Relaxed crystal structures

CuBeGaSeS2 (Cc), relaxed in r2SCAN+rVV10:
{"group": "Cc", "cell": {"a": 6.415, "b": 11.123, "c": 6.393, "beta": 109.49}, "sites": [["Cu", "4a", 0, 0.0954, 0], ["Ga", "4a", -0.0028, 0.4125, -0.0159], ["Be", "4a", -0.0045, 0.7448, -0.0224], ["S", "4a", 0.3739, 0.0902, 0.0988], ["Se", "4a", 0.3846, 0.407, 0.1051], ["S", "4a", 0.3534, 0.7546, 0.1211]]}

CuMgGaSe3 (Cc), relaxed in rev-vdW-DF2:
{"group": "Cc", "cell": {"a": 7.005, "b": 12.239, "c": 7.02, "beta": 109.16}, "sites": [["Cu", "4a", 0, 0.0845, 0], ["Ga", "4a", 0.0203, 0.4196, 0.0183], ["Mg", "4a", 0.0051, 0.7526, 0.0071], ["Se", "4a", 0.3721, 0.0781, 0.1405], ["Se", "4a", 0.3839, 0.4258, 0.1363], ["Se", "4a", 0.392, 0.7524, 0.1215]]}

CuBeGaSe3 (P21), relaxed in r2SCAN+rVV10:
{"group": "P2_1", "cell": {"a": 6.628, "b": 6.322, "c": 6.605, "beta": 120.03}, "sites": [["Cu", "2a", 0.3326, 0, 0.0056], ["Ga", "2a", 0.0015, -0.0139, 0.3231], ["Be", "2a", 0.6598, -0.0088, 0.6624], ["Se", "2a", 0.3389, 0.3758, 0.0222], ["Se", "2a", 0.0164, 0.3739, 0.3323], ["Se", "2a", 0.6469, 0.3485, 0.6496]]}

BeGa2Se4 (I-4), relaxed in r2SCAN+rVV10:
{"group": "I-4", "cell": {"a": 5.351, "c": 10.802}, "sites": [["Be", "2a", 0, 0, 0], ["Ga", "2b", 0, 0, 0.5], ["Ga", "2c", 0, 0.5, 0.25], ["Se", "8g", 0.2523, 0.2212, 0.1269]]}

GaAlSe3 (Cc), relaxed in r2SCAN+rVV10:
{"group": "Cc", "cell": {"a": 6.77, "b": 11.575, "c": 6.769, "beta": 111}, "sites": [["Al", "4a", -0.004, 0.0892, 0.004], ["Ga", "4a", -0.0072, 0.4086, 0.0051], ["Se", "4a", 0.3797, 0.0898, 0.1171], ["Se", "4a", 0.3815, 0.4119, 0.1202], ["Se", "4a", 0.3691, 0.7475, 0.1319]]}

BeGa2Se4 (I-42m), relaxed in r2SCAN+rVV10:
{"group": "I-42m", "cell": {"a": 5.405, "c": 10.634}, "sites": [["Be", "2a", 0, 0, 0], ["Ga", "4d", 0, 0.5, 0.25], ["Se", "8i", 0.2507, 0.2507, 0.1109]]}

BeGa2Se4 (Pmn21), relaxed in r2SCAN+rVV10:
{"group": "Pmn2_1", "cell": {"a": 7.619, "b": 6.55, "c": 6.267}, "sites": [["Be", "2a", 0, 0.8229, 0], ["Ga", "4b", 0.2487, 0.3345, 0.0035], ["Se", "2a", 0, 0.843, 0.3599], ["Se", "2a", 0, 0.1457, 0.865], ["Se", "4b", 0.2482, 0.3148, 0.3897]]}
